Relaxed structures: P-3m1 HfSe2(0001) on P-3m1 HfS2(0001)

1 cell of HfSe2(0001) on 1 of HfS2(0001), with [1-210] along [11-20]; the film is strained by −3.3% and −3.3% in the plane and +2.5% along its normal. The learned potential PET-MAD placed the film on the substrate, for up to three pairs of terminations. DFT then relaxed up to 6 Å on each side of the interface, with the rest of the substrate held and the rest of the film rigid, and the same atoms of each slab alone.

The strained slab of P-3m1 HfSe2(0001) alone (4 Hf and 8 Se atoms), relaxed in r2SCAN+rVV10:
12
Lattice="3.6298 0 0 -1.8149 3.1435 0 0 0 35.84" pbc="T T F"
Se 1.881 1.121 6.779
Hf 0.066 0.073 8.39
Se 0.066 2.17 10
Se 1.882 1.122 13.141
Hf 0.068 0.074 14.749
Se 0.067 2.169 16.358
Se 1.882 1.122 19.485
Hf 0.068 0.074 21.093
Se 0.067 2.169 22.702
Se 1.88 1.123 25.872
Hf 0.072 0.068 27.477
Se 0.066 2.17 29.083
